Relaxed structures from a DFT study of a Si vacancy near the interface of SiO2 on 4H-SiC(11-20)

They can include metastable forms and reference structures, such as a clean host or a free molecule. Learned potentials proposed many of the starting structures, and made any amorphous part.

A periodic cell (C80H4O57Si105, charge -1, net moment 3 μB), relaxed in r2SCAN:
246
Lattice="10.6618 0 0 0 10.0772 0 0.455 0.5969 26.1351" pbc="T T T"
C 8.102 2.118 0.516
Si 2.803 0.158 0.619
C 2.821 2.082 0.58
C 4.55 7.081 0.648
Si 6.342 7.628 0.65
C 6.415 9.524 0.606
Si 8.117 0.214 0.711
Si 4.57 5.192 0.718
C 10.048 7.225 0.734
Si 1.017 2.639 0.772
Si 6.328 2.729 0.766
C 0.93 4.534 0.774
C 6.335 4.6 0.81
Si 9.917 5.356 0.786
C 1.084 9.518 0.751
Si 1.173 7.672 0.884
Si 9.018 2.735 2.141
Si 0.125 0.174 2.224
Si 5.448 0.152 2.159
C 5.461 2.04 2.248
Si 3.698 2.673 2.185
C 3.683 4.555 2.233
C 7.264 7.115 2.197
Si 3.72 7.714 2.247
Si 9.041 7.772 2.235
C 3.674 9.619 2.187
C 9.013 9.662 2.222
C 0.118 2.059 2.259
C 9.024 4.626 2.266
Si 1.911 5.166 2.288
Si 7.245 5.233 2.312
C 1.984 7.036 2.361
Si 2.802 0.169 3.746
C 2.793 2.06 3.732
C 8.134 2.09 3.717
C 6.356 9.62 3.713
Si 8.126 0.195 3.761
Si 1.014 2.684 3.795
Si 6.349 2.685 3.781
C 1.017 4.565 3.815
C 6.347 4.569 3.808
Si 4.581 5.201 3.784
Si 9.908 5.221 3.811
C 4.61 7.1 3.763
C 9.925 7.122 3.774
Si 1.037 7.723 3.817
Si 6.375 7.739 3.771
C 1.029 9.612 3.757
C 7.334 7.052 5.168
Si 0.137 0.168 5.308
Si 5.468 0.154 5.285
C 0.135 2.059 5.323
C 5.461 2.064 5.303
Si 3.689 2.684 5.288
Si 9.022 2.696 5.295
C 3.689 4.566 5.311
C 9.023 4.576 5.331
Si 1.921 5.209 5.338
Si 7.239 5.222 5.342
C 1.92 7.104 5.335
Si 3.717 7.73 5.306
Si 9.019 7.74 5.326
C 3.688 9.616 5.284
C 9.021 9.629 5.295
Si 2.806 0.164 6.836
Si 8.126 0.157 6.838
C 2.801 2.06 6.833
C 8.14 2.069 6.836
C 4.428 7.044 6.842
C 1.026 9.615 6.849
C 6.352 9.768 6.827
Si 1.025 2.688 6.862
Si 6.352 2.673 6.854
C 1.029 4.577 6.871
C 6.355 4.574 6.866
Si 4.586 5.212 6.854
Si 9.912 5.21 6.861
C 9.924 7.106 6.852
Si 1.037 7.724 6.868
C 5.457 2.064 8.404
C 10.796 2.062 8.407
Si 3.686 2.683 8.379
Si 9.02 2.688 8.38
C 3.692 4.565 8.397
C 9.028 4.569 8.392
Si 1.923 5.211 8.405
Si 7.247 5.212 8.392
C 1.916 7.106 8.412
Si 3.71 7.728 8.377
Si 9.022 7.733 8.376
C 3.684 9.614 8.383
C 9.021 9.619 8.381
Si 5.465 10.229 8.371
Si 10.794 10.246 8.39
C 7.334 7.043 8.524
C 2.788 2.055 9.912
C 8.121 2.062 9.925
Si 6.342 2.684 9.939
C 1.03 4.576 9.948
C 6.358 4.566 9.941
Si 4.587 5.201 9.924
Si 9.915 5.212 9.918
C 4.588 7.095 9.912
C 9.932 7.107 9.93
Si 1.033 7.73 9.938
Si 6.359 7.731 9.904
C 1.015 9.621 9.938
C 6.345 9.618 9.926
Si 2.793 10.24 9.918
Si 8.122 10.243 9.913
Si 1.016 2.689 9.95
Si 3.669 2.678 11.438
Si 3.705 7.71 11.434
C 5.444 2.063 11.492
C 10.772 2.08 11.518
Si 9.001 2.692 11.46
C 3.696 4.56 11.469
C 9.033 4.58 11.459
Si 1.93 5.209 11.479
Si 7.253 5.21 11.462
C 1.931 7.103 11.472
C 7.273 7.106 11.462
Si 9.045 7.732 11.456
C 3.678 9.601 11.464
C 9.005 9.621 11.458
Si 5.443 10.249 11.458
Si 10.78 10.257 11.475
C 2.734 2.033 12.923
C 4.647 7.035 12.914
C 8.082 2.046 13
Si 6.328 2.687 13.042
C 6.377 4.57 13.028
Si 4.596 5.158 13.008
Si 9.946 5.231 12.971
C 9.95 7.113 13.011
Si 1.07 7.742 13.015
Si 6.381 7.738 12.963
C 0.997 9.619 13.019
C 6.303 9.629 12.999
Si 2.764 10.23 12.994
Si 8.082 10.225 12.988
Si 1.016 2.724 13.065
C 1.078 4.621 13.058
Si 3.564 2.592 14.445
Si 8.97 2.73 14.444
Si 3.854 7.678 14.407
C 9.034 4.61 14.486
Si 7.282 5.299 14.503
C 2.071 7.205 14.543
C 7.259 7.16 14.516
Si 9.018 7.702 14.533
C 3.719 9.52 14.491
C 8.985 9.557 14.474
Si 10.694 10.216 14.517
C 5.353 2.038 14.576
C 10.715 2.035 14.594
C 3.721 4.497 14.599
Si 1.987 5.324 14.604
Si 5.447 10.22 14.587
H 8.491 9.935 15.377
H 2.869 2.081 15.642
O 0.958 5.054 15.838
O 4.753 7.262 15.751
O 3.055 9.478 15.82
O 5.466 2.693 15.893
O 6.432 5.006 15.872
Si 10.012 5.313 15.919
O 9.698 6.924 15.864
O 0.555 9.467 15.876
O 6.194 9.465 15.851
O 8.442 2.341 15.97
O 0.331 2.427 16.007
Si 4.983 4.285 15.993
Si 6.291 7.817 15.979
Si 1.778 8.406 15.963
Si 9.674 2.805 16.947
O 9.596 4.425 17.229
O 4.351 4.617 17.434
O 6.935 7.482 17.44
O 1.653 7.604 17.354
O 9.664 2.064 18.35
Si 1.731 7.79 18.95
Si 7.164 8.123 18.921
Si 4.553 4.277 18.989
O 8.61 8.873 18.979
O 3.312 8.03 19.218
O 5.86 9.063 19.152
O 4 2.809 19.29
O 6.121 4.315 19.358
O 0.635 8.919 19.36
O 3.704 10.427 19.62
O 1.4 6.47 19.839
Si 9.31 2.11 19.921
O 3.751 5.317 19.905
Si 4.408 9.022 19.856
Si 9.837 9.207 20.007
Si 3.299 1.742 20.247
O 1.707 1.992 20.25
O 7.759 2.443 20.172
O 7.194 7.082 20.151
O 9.69 0.659 20.474
O 10.166 3.207 20.737
Si 6.87 3.693 20.654
Si 2.467 5.702 20.799
Si 0.989 2.976 21.314
O 7.74 4.863 21.331
O 1.748 4.398 21.403
O 9.73 8.393 21.389
O 4.598 8.646 21.414
Si 7.176 6.348 21.594
O 5.791 3.254 21.749
O 3.717 1.776 21.804
O 3.017 6.614 22.024
O 5.655 6.353 22.163
Si 4.411 7.367 22.39
Si 4.999 2.208 22.672
O 8.113 7 22.734
O 1.012 2.295 22.79
Si 8.991 8.352 22.821
O 5.913 0.929 22.972
O 7.995 9.582 23.117
Si 7.201 0.667 23.919
O 8.086 2.032 23.917
O 4.412 7.896 23.908
O 4.532 2.898 24.039
O 10.044 3.776 24.043
O 10.136 8.281 23.965
Si 0.859 3.134 24.168
O 2.228 4.019 24.332
O 7.596 4.565 24.427
Si 8.647 3.307 24.75
Si 3.638 3.666 25.128
O 7.441 7.418 25.444
Si 3.962 8.353 25.382
Si 10.301 8.98 25.41
O 6.477 10.478 25.369
O 4.319 5.097 25.524
Si 7.765 5.796 25.505
O 0.964 9.96 25.523
O 3.871 9.993 25.473
O 9.144 10.115 25.516
O 0.759 2.454 25.635
H 6.018 2.89 25.732
O 9.376 5.652 25.678
O 2.469 7.748 25.692
H 1.912 5.529 26.04

A periodic cell (C80H4O57Si105, net moment 4 μB), relaxed in r2SCAN:
246
Lattice="10.6618 0 0 0 10.0772 0 0.455 0.5969 26.1351" pbc="T T T"
C 8.103 2.119 0.511
Si 2.802 0.162 0.609
C 2.822 2.083 0.576
C 4.549 7.083 0.645
Si 6.339 7.63 0.635
C 6.416 9.526 0.597
Si 8.118 0.217 0.701
Si 4.57 5.193 0.707
C 10.05 7.227 0.729
C 1.085 9.519 0.746
Si 1.018 2.639 0.76
Si 6.329 2.73 0.754
C 0.931 4.536 0.768
C 6.336 4.602 0.8
Si 9.918 5.358 0.774
Si 1.173 7.675 0.875
Si 5.446 0.157 2.144
Si 9.02 2.736 2.128
Si 0.125 0.178 2.215
C 5.461 2.042 2.242
Si 3.697 2.674 2.174
C 3.684 4.558 2.228
C 7.266 7.115 2.188
Si 3.719 7.717 2.235
Si 9.044 7.776 2.221
C 3.674 9.621 2.183
C 9.012 9.664 2.219
C 0.119 2.061 2.254
C 9.025 4.627 2.259
Si 1.911 5.167 2.278
Si 7.246 5.23 2.295
C 1.984 7.038 2.357
Si 2.8 0.173 3.735
C 2.794 2.062 3.728
C 8.136 2.092 3.714
Si 6.369 7.747 3.734
C 6.356 9.626 3.709
Si 8.13 0.2 3.751
Si 1.014 2.685 3.786
Si 6.351 2.686 3.767
C 1.017 4.566 3.809
C 6.347 4.568 3.798
Si 4.578 5.2 3.774
Si 9.91 5.218 3.799
C 4.611 7.103 3.76
C 9.924 7.121 3.768
Si 1.04 7.727 3.808
C 1.029 9.615 3.754
C 7.364 7.037 5.112
Si 0.143 0.173 5.304
Si 5.458 0.175 5.261
C 0.137 2.061 5.321
C 5.462 2.08 5.302
Si 3.681 2.685 5.283
Si 9.026 2.697 5.286
C 3.685 4.567 5.306
C 9.027 4.576 5.327
Si 1.915 5.206 5.332
Si 7.247 5.202 5.322
C 1.915 7.104 5.335
Si 3.702 7.74 5.283
Si 9.045 7.751 5.318
C 3.688 9.622 5.281
C 9.022 9.635 5.295
Si 2.805 0.17 6.835
Si 8.15 0.181 6.839
C 2.801 2.064 6.833
C 8.139 2.087 6.836
C 4.368 7.031 6.841
C 1.027 9.618 6.849
C 6.352 9.843 6.826
Si 1.024 2.69 6.862
Si 6.352 2.69 6.854
C 1.028 4.579 6.871
C 6.355 4.606 6.866
Si 4.566 5.194 6.854
Si 9.912 5.209 6.861
C 9.921 7.108 6.852
Si 1.037 7.729 6.869
C 5.458 2.081 8.403
C 10.798 2.065 8.408
Si 3.678 2.686 8.384
Si 9.024 2.691 8.389
C 3.687 4.565 8.401
C 9.033 4.57 8.395
Si 1.917 5.209 8.409
Si 7.255 5.195 8.412
C 1.91 7.107 8.413
Si 3.692 7.738 8.399
Si 9.047 7.743 8.386
C 3.684 9.62 8.384
C 9.022 9.626 8.382
Si 5.455 10.252 8.394
Si 10.801 10.252 8.394
C 7.363 7.031 8.578
C 2.788 2.058 9.915
C 8.122 2.066 9.928
C 6.357 4.566 9.948
Si 4.585 5.2 9.933
Si 9.918 5.211 9.929
C 4.588 7.097 9.913
C 9.933 7.107 9.936
Si 1.036 7.734 9.948
Si 6.351 7.741 9.936
C 1.015 9.624 9.941
C 6.344 9.624 9.928
Si 2.791 10.245 9.929
Si 8.125 10.249 9.923
Si 1.016 2.691 9.958
Si 6.344 2.687 9.952
C 1.03 4.578 9.951
Si 3.668 2.681 11.447
Si 3.703 7.714 11.446
C 5.444 2.066 11.496
C 10.773 2.082 11.521
Si 9.002 2.693 11.47
C 3.696 4.563 11.472
C 9.033 4.582 11.464
Si 1.929 5.21 11.488
Si 7.255 5.209 11.476
C 1.93 7.105 11.475
C 7.276 7.107 11.469
Si 9.048 7.737 11.47
C 3.677 9.604 11.468
C 9.005 9.623 11.462
Si 5.441 10.254 11.471
Si 10.781 10.26 11.485
C 2.735 2.036 12.928
C 4.647 7.037 12.917
C 8.083 2.049 13.004
C 6.377 4.572 13.033
Si 4.596 5.16 13.018
Si 9.948 5.233 12.982
C 9.951 7.116 13.016
Si 1.071 7.745 13.026
Si 6.38 7.742 12.976
C 0.996 9.621 13.022
C 6.303 9.632 13.004
Si 2.763 10.234 13.004
Si 8.082 10.229 12.998
Si 1.017 2.727 13.074
Si 6.33 2.69 13.053
C 1.079 4.623 13.061
Si 3.853 7.681 14.416
Si 3.565 2.595 14.454
Si 8.972 2.733 14.453
C 9.035 4.613 14.491
Si 7.284 5.301 14.512
C 2.071 7.207 14.547
C 7.259 7.161 14.52
Si 9.019 7.704 14.543
C 3.718 9.523 14.497
C 8.985 9.56 14.48
Si 10.694 10.219 14.526
C 5.354 2.041 14.582
C 10.716 2.038 14.599
C 3.721 4.499 14.603
Si 1.989 5.327 14.614
Si 5.446 10.223 14.598
H 8.492 9.938 15.383
H 2.864 2.081 15.646
O 0.958 5.054 15.842
O 4.754 7.261 15.752
O 3.056 9.478 15.824
O 5.463 2.694 15.897
O 6.432 5.006 15.876
Si 10.012 5.313 15.93
O 9.7 6.925 15.868
O 0.556 9.468 15.88
O 6.196 9.465 15.854
O 8.442 2.341 15.973
O 0.33 2.43 16.009
Si 4.982 4.287 16.005
Si 6.291 7.817 15.99
Si 1.779 8.407 15.975
Si 9.673 2.803 16.956
O 9.594 4.424 17.234
O 4.346 4.622 17.439
O 6.938 7.478 17.443
O 1.652 7.599 17.358
O 9.665 2.057 18.353
Si 7.166 8.122 18.926
Si 4.55 4.274 18.995
Si 1.732 7.787 18.956
O 8.612 8.87 18.975
O 5.86 9.061 19.148
O 3.314 8.022 19.217
O 4.004 2.802 19.283
O 6.119 4.318 19.358
O 0.637 8.918 19.36
O 3.698 10.421 19.619
O 1.397 6.468 19.844
Si 9.306 2.104 19.925
O 3.745 5.308 19.913
Si 4.408 9.018 19.854
Si 9.838 9.203 20.005
Si 3.296 1.738 20.241
O 1.706 1.995 20.242
O 7.754 2.439 20.168
O 7.195 7.083 20.156
O 9.687 0.654 20.479
O 10.161 3.202 20.741
Si 6.87 3.692 20.651
Si 2.461 5.698 20.806
Si 0.986 2.974 21.31
O 7.742 4.858 21.33
O 1.739 4.397 21.414
O 9.727 8.384 21.384
O 4.601 8.641 21.412
Si 7.177 6.342 21.594
O 5.793 3.254 21.749
O 3.713 1.776 21.799
O 3.016 6.611 22.029
O 5.657 6.346 22.167
Si 4.413 7.361 22.384
Si 4.997 2.205 22.662
O 8.113 6.991 22.741
O 1.011 2.288 22.787
Si 8.991 8.344 22.815
O 5.908 0.924 22.967
O 7.996 9.575 23.12
Si 7.198 0.663 23.906
O 8.085 2.026 23.915
O 4.418 7.893 23.905
O 4.535 2.891 24.037
O 10.045 3.776 24.041
O 10.137 8.276 23.961
Si 0.859 3.129 24.159
O 2.225 4.018 24.332
O 7.593 4.56 24.422
Si 8.647 3.304 24.735
Si 3.639 3.666 25.116
O 7.441 7.419 25.439
Si 3.962 8.353 25.37
Si 10.305 8.981 25.398
O 6.476 10.477 25.364
O 4.317 5.096 25.521
Si 7.766 5.796 25.489
O 0.97 9.957 25.518
O 3.872 9.993 25.471
O 9.151 10.115 25.516
O 0.758 2.451 25.631
H 6.016 2.885 25.726
O 9.375 5.656 25.672
O 2.472 7.746 25.691
H 1.913 5.529 26.033

A periodic cell (C80H4O57Si105, charge +1, net moment 1 μB), relaxed in r2SCAN:
246
Lattice="10.6618 0 0 0 10.0772 0 0.455 0.5969 26.1351" pbc="T T T"
C 8.103 2.12 0.535
Si 2.806 0.157 0.628
C 2.827 2.08 0.597
C 6.423 9.524 0.636
Si 8.122 0.22 0.721
Si 4.572 5.189 0.736
C 4.553 7.079 0.699
Si 6.343 7.63 0.71
Si 1.02 2.636 0.769
Si 6.332 2.73 0.782
C 0.93 4.535 0.788
C 6.337 4.602 0.839
Si 9.918 5.358 0.793
C 10.044 7.227 0.758
C 1.087 9.515 0.766
Si 1.173 7.672 0.898
Si 9.019 2.737 2.139
Si 0.127 0.177 2.226
Si 5.453 0.158 2.175
Si 3.698 2.668 2.193
C 3.681 9.616 2.214
C 9.015 9.666 2.241
C 5.462 2.048 2.277
C 0.119 2.059 2.267
C 3.679 4.554 2.259
C 9.021 4.627 2.279
Si 1.905 5.164 2.294
Si 7.245 5.228 2.332
C 7.263 7.113 2.297
Si 3.713 7.717 2.28
Si 9.042 7.78 2.251
C 1.979 7.036 2.392
C 8.132 2.1 3.728
C 6.361 9.625 3.737
Si 2.806 0.155 3.755
Si 8.134 0.208 3.765
C 2.794 2.051 3.755
Si 1.005 2.68 3.797
Si 6.353 2.685 3.803
C 1.002 4.562 3.822
C 6.347 4.593 3.849
Si 4.575 5.193 3.793
Si 9.894 5.221 3.814
C 4.612 7.093 3.846
C 9.903 7.123 3.804
Si 1.024 7.726 3.828
Si 6.378 7.758 3.849
C 1.032 9.613 3.775
Si 0.137 0.183 5.309
C 5.466 2.027 5.339
C 0.118 2.072 5.329
Si 3.684 2.657 5.303
Si 9.004 2.714 5.294
C 3.665 4.57 5.319
C 8.992 4.609 5.342
Si 1.885 5.191 5.339
Si 3.65 7.705 5.33
Si 9.028 7.764 5.34
C 3.705 9.58 5.328
C 9.027 9.646 5.303
Si 5.497 10.187 5.313
Si 7.217 5.272 5.38
C 1.903 7.086 5.365
C 7.209 7.214 5.499
Si 2.793 0.164 6.838
Si 8.151 0.181 6.843
C 2.785 2.054 6.835
C 8.112 2.085 6.839
C 6.777 7.903 6.845
C 6.427 9.44 6.834
Si 1.005 2.688 6.864
Si 6.335 2.692 6.857
C 1.007 4.572 6.873
C 6.305 4.617 6.868
Si 4.519 5.166 6.858
Si 9.899 5.224 6.863
C 9.917 7.119 6.855
Si 1.009 7.737 6.871
C 1.021 9.622 6.851
C 7.206 7.216 8.197
C 3.702 9.579 8.343
C 5.461 2.032 8.373
C 10.778 2.079 8.404
Si 3.68 2.659 8.368
Si 9 2.711 8.386
C 3.667 4.57 8.395
C 8.994 4.607 8.383
Si 1.886 5.194 8.408
Si 7.221 5.274 8.355
C 1.897 7.089 8.387
Si 3.643 7.704 8.363
Si 9.029 7.761 8.368
C 9.028 9.64 8.381
Si 5.493 10.189 8.352
Si 10.794 10.265 8.393
C 4.595 7.091 9.836
Si 6.366 7.755 9.836
C 2.788 2.05 9.893
C 8.118 2.077 9.921
Si 6.346 2.691 9.922
C 1.014 4.577 9.942
C 6.357 4.598 9.903
Si 4.582 5.198 9.923
Si 9.9 5.217 9.92
C 9.91 7.112 9.904
Si 1.02 7.737 9.933
C 1.018 9.624 9.924
C 6.351 9.627 9.91
Si 2.796 10.23 9.913
Si 8.13 10.26 9.917
Si 1.006 2.689 9.951
Si 3.669 2.68 11.431
C 3.691 4.564 11.45
C 9.028 4.586 11.449
Si 7.252 5.214 11.447
C 1.927 7.107 11.445
C 7.273 7.111 11.377
Si 3.699 7.719 11.404
Si 9.046 7.744 11.447
C 3.684 9.604 11.441
C 9.008 9.63 11.448
Si 5.447 10.26 11.447
C 5.447 2.077 11.467
C 10.772 2.084 11.509
Si 9.001 2.699 11.464
Si 1.923 5.212 11.476
Si 10.784 10.264 11.477
C 2.737 2.038 12.908
C 4.648 7.039 12.865
Si 6.383 7.745 12.919
C 8.085 2.054 12.991
Si 6.333 2.695 13.033
C 1.079 4.626 13.045
C 6.377 4.578 13.002
Si 4.595 5.161 12.999
Si 9.946 5.236 12.968
C 9.95 7.119 12.988
Si 1.071 7.748 13.009
C 1 9.624 13.005
C 6.307 9.636 12.973
Si 2.765 10.236 12.986
Si 8.086 10.235 12.987
Si 1.018 2.729 13.065
Si 3.569 2.598 14.439
Si 8.974 2.736 14.445
Si 3.858 7.684 14.379
C 9.035 4.615 14.472
Si 7.286 5.305 14.485
C 2.076 7.21 14.523
C 7.26 7.164 14.47
Si 9.019 7.707 14.52
C 3.724 9.524 14.47
C 8.989 9.563 14.464
Si 10.7 10.221 14.517
C 5.357 2.044 14.559
C 10.721 2.041 14.589
C 3.725 4.503 14.586
Si 1.991 5.331 14.6
Si 5.451 10.224 14.575
H 8.498 9.937 15.371
H 2.865 2.082 15.627
O 4.762 7.256 15.706
O 6.435 5.012 15.846
O 0.956 5.061 15.823
O 9.696 6.929 15.842
O 3.067 9.478 15.797
O 6.202 9.463 15.825
O 5.47 2.696 15.872
Si 10.01 5.318 15.916
O 0.566 9.465 15.863
O 8.447 2.342 15.963
O 0.335 2.436 15.994
Si 4.989 4.289 15.995
Si 6.297 7.816 15.962
Si 1.791 8.407 15.966
Si 9.678 2.807 16.949
O 9.593 4.429 17.216
O 1.668 7.603 17.349
O 4.364 4.618 17.432
O 6.939 7.477 17.416
O 9.679 2.065 18.346
Si 7.164 8.102 18.916
Si 4.554 4.282 18.998
Si 1.729 7.786 18.955
O 8.607 8.854 18.971
O 5.856 9.033 19.144
O 3.303 8.041 19.229
O 3.984 2.821 19.294
O 6.12 4.314 19.367
O 0.624 8.907 19.35
O 3.739 10.436 19.634
O 1.4 6.464 19.84
Si 9.315 2.104 19.919
O 3.757 5.333 19.904
Si 4.412 9.016 19.868
Si 9.829 9.196 20.003
O 7.196 7.064 20.15
O 7.764 2.443 20.157
Si 3.302 1.743 20.254
O 1.708 1.973 20.258
O 9.682 0.649 20.466
O 10.169 3.198 20.741
Si 6.879 3.687 20.656
Si 2.469 5.701 20.803
Si 0.994 2.97 21.311
O 7.744 4.854 21.345
O 1.759 4.389 21.405
O 9.719 8.392 21.394
O 4.604 8.639 21.429
Si 7.176 6.339 21.597
O 3.711 1.79 21.816
O 5.814 3.233 21.762
O 3.017 6.608 22.037
O 5.657 6.343 22.176
Si 4.414 7.357 22.397
Si 4.999 2.205 22.677
O 1.012 2.297 22.798
O 8.101 6.997 22.753
Si 8.985 8.346 22.824
O 5.887 0.913 23.01
O 7.994 9.576 23.149
Si 7.185 0.655 23.934
O 8.065 2.024 23.95
O 4.422 7.875 23.932
O 10.129 8.271 23.98
O 4.543 2.906 24.051
O 10.039 3.771 24.064
Si 0.857 3.129 24.169
O 2.221 4.021 24.36
O 7.585 4.565 24.458
Si 8.639 3.304 24.751
Si 3.641 3.67 25.128
Si 3.97 8.344 25.395
Si 10.303 8.977 25.412
O 6.479 10.457 25.403
Si 7.769 5.798 25.525
O 7.462 7.427 25.523
O 0.979 9.942 25.538
O 3.88 9.983 25.5
O 9.16 10.121 25.542
O 0.761 2.446 25.645
O 4.316 5.098 25.554
O 9.379 5.651 25.693
O 2.483 7.734 25.729
H 6.01 2.883 25.76
H 1.908 5.53 26.051

A periodic cell (C80H4O57Si105, net moment 2 μB), relaxed in r2SCAN:
246
Lattice="10.6618 0 0 0 10.0772 0 0.455 0.5969 26.1351" pbc="T T T"
C 8.101 2.119 0.541
Si 2.808 0.154 0.643
C 2.827 2.081 0.602
C 6.421 9.523 0.646
Si 8.12 0.217 0.731
C 4.552 7.081 0.726
Si 6.341 7.628 0.729
Si 1.02 2.636 0.781
Si 6.329 2.73 0.795
C 0.931 4.535 0.796
Si 4.571 5.192 0.757
Si 9.918 5.357 0.806
C 10.044 7.227 0.766
C 1.087 9.515 0.772
C 6.336 4.601 0.85
Si 1.175 7.672 0.915
Si 9.018 2.735 2.15
Si 0.126 0.173 2.238
Si 5.448 0.155 2.189
Si 3.695 2.673 2.206
C 3.678 9.615 2.223
C 9.013 9.663 2.246
C 5.46 2.046 2.284
C 0.116 2.057 2.271
C 3.683 4.56 2.272
C 9.021 4.625 2.286
Si 1.908 5.165 2.309
Si 7.243 5.228 2.348
C 7.258 7.112 2.31
Si 3.716 7.716 2.334
Si 9.04 7.777 2.265
C 1.98 7.035 2.403
C 2.786 2.051 3.748
C 8.13 2.096 3.731
C 6.358 9.621 3.743
Si 2.803 0.162 3.765
Si 8.129 0.203 3.772
Si 1.007 2.682 3.802
Si 6.35 2.685 3.813
C 1.004 4.561 3.829
Si 4.57 5.205 3.825
Si 9.9 5.219 3.822
C 9.907 7.119 3.807
Si 1.035 7.721 3.848
C 1.03 9.61 3.778
C 6.345 4.591 3.857
C 4.6 7.104 3.917
Si 6.364 7.751 3.873
Si 0.136 0.179 5.314
C 5.467 2.023 5.341
C 0.118 2.068 5.33
Si 3.679 2.655 5.301
Si 9.006 2.707 5.299
C 3.664 4.539 5.317
C 8.997 4.602 5.344
Si 1.9 5.193 5.347
Si 9.027 7.756 5.342
C 3.689 9.621 5.315
C 9.025 9.638 5.303
Si 5.482 10.189 5.315
Si 7.221 5.259 5.391
C 1.903 7.083 5.373
C 7.215 7.204 5.503
Si 3.657 7.739 5.496
Si 2.792 0.183 6.838
Si 8.145 0.168 6.842
C 2.777 2.062 6.835
C 8.119 2.065 6.838
C 6.769 7.887 6.845
C 6.416 9.43 6.833
Si 1.006 2.691 6.864
Si 6.345 2.68 6.857
C 1.01 4.571 6.873
C 6.333 4.569 6.869
Si 4.547 5.144 6.857
Si 9.906 5.221 6.863
C 9.914 7.115 6.854
Si 1.008 7.728 6.871
C 1.02 9.62 6.851
C 7.213 7.206 8.192
Si 3.654 7.739 8.198
Si 7.225 5.261 8.344
C 5.462 2.029 8.372
C 10.779 2.075 8.404
Si 3.676 2.658 8.369
Si 9.003 2.704 8.381
C 3.666 4.54 8.397
C 9.001 4.601 8.382
Si 1.903 5.198 8.399
C 1.902 7.09 8.378
Si 9.028 7.753 8.364
C 3.686 9.622 8.357
C 9.027 9.633 8.379
Si 5.479 10.192 8.35
Si 10.794 10.26 8.388
C 4.583 7.102 9.764
Si 6.353 7.748 9.812
C 2.781 2.05 9.899
C 8.117 2.074 9.917
Si 1.009 2.692 9.945
Si 6.344 2.692 9.911
C 1.017 4.578 9.936
C 6.357 4.597 9.896
Si 4.578 5.21 9.89
Si 9.906 5.215 9.91
C 9.915 7.109 9.899
Si 1.032 7.733 9.911
C 1.017 9.623 9.92
C 6.349 9.624 9.903
Si 2.795 10.238 9.903
Si 8.125 10.256 9.908
Si 3.703 7.718 11.349
Si 3.667 2.686 11.418
C 3.695 4.571 11.437
C 9.028 4.585 11.442
Si 7.252 5.214 11.431
C 1.93 7.108 11.433
C 7.271 7.111 11.363
Si 9.045 7.742 11.431
C 3.683 9.604 11.431
C 9.008 9.628 11.441
Si 5.445 10.259 11.433
C 5.445 2.077 11.46
C 10.77 2.083 11.505
Si 9.001 2.698 11.454
Si 1.927 5.214 11.461
Si 10.784 10.261 11.464
C 4.648 7.043 12.835
C 2.738 2.04 12.901
Si 6.383 7.745 12.899
C 8.084 2.054 12.985
Si 6.331 2.696 13.02
C 1.081 4.627 13.036
C 6.378 4.579 12.993
Si 4.597 5.165 12.979
Si 9.948 5.236 12.954
C 9.952 7.119 12.978
Si 1.075 7.748 12.99
C 1.001 9.624 12.997
C 6.309 9.636 12.963
Si 2.768 10.235 12.969
Si 8.086 10.234 12.975
Si 1.019 2.729 13.053
Si 3.86 7.684 14.349
Si 3.569 2.601 14.426
Si 8.974 2.736 14.434
C 5.357 2.045 14.549
C 9.036 4.616 14.464
Si 7.286 5.306 14.471
C 2.078 7.211 14.51
C 7.261 7.166 14.458
Si 9.021 7.708 14.504
C 3.726 9.524 14.456
C 8.991 9.564 14.455
Si 10.703 10.22 14.504
C 10.721 2.041 14.58
C 3.728 4.506 14.575
Si 1.993 5.332 14.585
Si 5.452 10.224 14.559
H 8.499 9.937 15.361
H 2.872 2.091 15.622
O 4.763 7.257 15.683
O 6.437 5.018 15.839
O 0.959 5.067 15.814
O 9.695 6.931 15.834
O 3.071 9.48 15.785
O 6.2 9.465 15.815
O 5.476 2.7 15.863
Si 10.012 5.321 15.901
Si 6.295 7.817 15.943
Si 1.797 8.408 15.948
O 0.569 9.465 15.854
O 8.449 2.347 15.957
O 0.337 2.437 15.989
Si 4.991 4.292 15.979
Si 9.682 2.814 16.937
O 9.598 4.435 17.207
O 1.679 7.614 17.343
O 4.371 4.616 17.424
O 6.928 7.486 17.409
O 9.681 2.077 18.34
Si 1.73 7.795 18.947
Si 7.159 8.102 18.909
Si 4.557 4.29 18.99
O 8.603 8.852 18.973
O 3.3 8.058 19.238
O 5.856 9.036 19.155
O 3.977 2.836 19.303
O 0.618 8.909 19.346
O 6.122 4.316 19.367
O 3.754 10.45 19.646
O 1.406 6.471 19.834
Si 9.32 2.115 19.911
O 3.765 5.35 19.893
Si 4.414 9.025 19.88
Si 9.826 9.201 20.002
O 7.192 7.06 20.142
O 7.77 2.453 20.156
Si 3.307 1.753 20.265
O 1.71 1.97 20.267
O 9.682 0.657 20.455
O 10.176 3.205 20.736
Si 6.88 3.693 20.657
Si 2.477 5.71 20.796
Si 0.998 2.977 21.314
O 7.743 4.861 21.346
O 1.77 4.393 21.391
O 9.722 8.407 21.399
O 4.601 8.647 21.441
Si 7.175 6.346 21.596
O 3.714 1.801 21.827
O 5.816 3.235 21.761
O 3.02 6.613 22.035
O 5.657 6.352 22.177
Si 4.413 7.364 22.413
Si 5.003 2.215 22.69
O 8.103 7.009 22.744
O 1.012 2.312 22.801
Si 8.986 8.357 22.831
O 5.891 0.923 23.019
O 7.992 9.585 23.149
Si 7.188 0.661 23.949
O 4.42 7.873 23.948
O 8.066 2.031 23.955
O 10.127 8.278 23.985
O 4.547 2.924 24.056
O 10.037 3.774 24.069
Si 0.858 3.138 24.18
O 2.226 4.026 24.36
O 7.587 4.571 24.466
Si 8.639 3.309 24.768
Si 3.642 3.676 25.144
Si 3.973 8.342 25.422
Si 10.302 8.978 25.426
O 6.479 10.456 25.409
Si 7.767 5.798 25.543
O 7.456 7.426 25.532
O 0.975 9.946 25.544
O 3.88 9.981 25.509
O 9.154 10.119 25.545
O 0.763 2.45 25.648
O 4.317 5.104 25.566
O 9.379 5.652 25.701
O 2.482 7.736 25.739
H 6.011 2.888 25.767
H 1.911 5.531 26.061
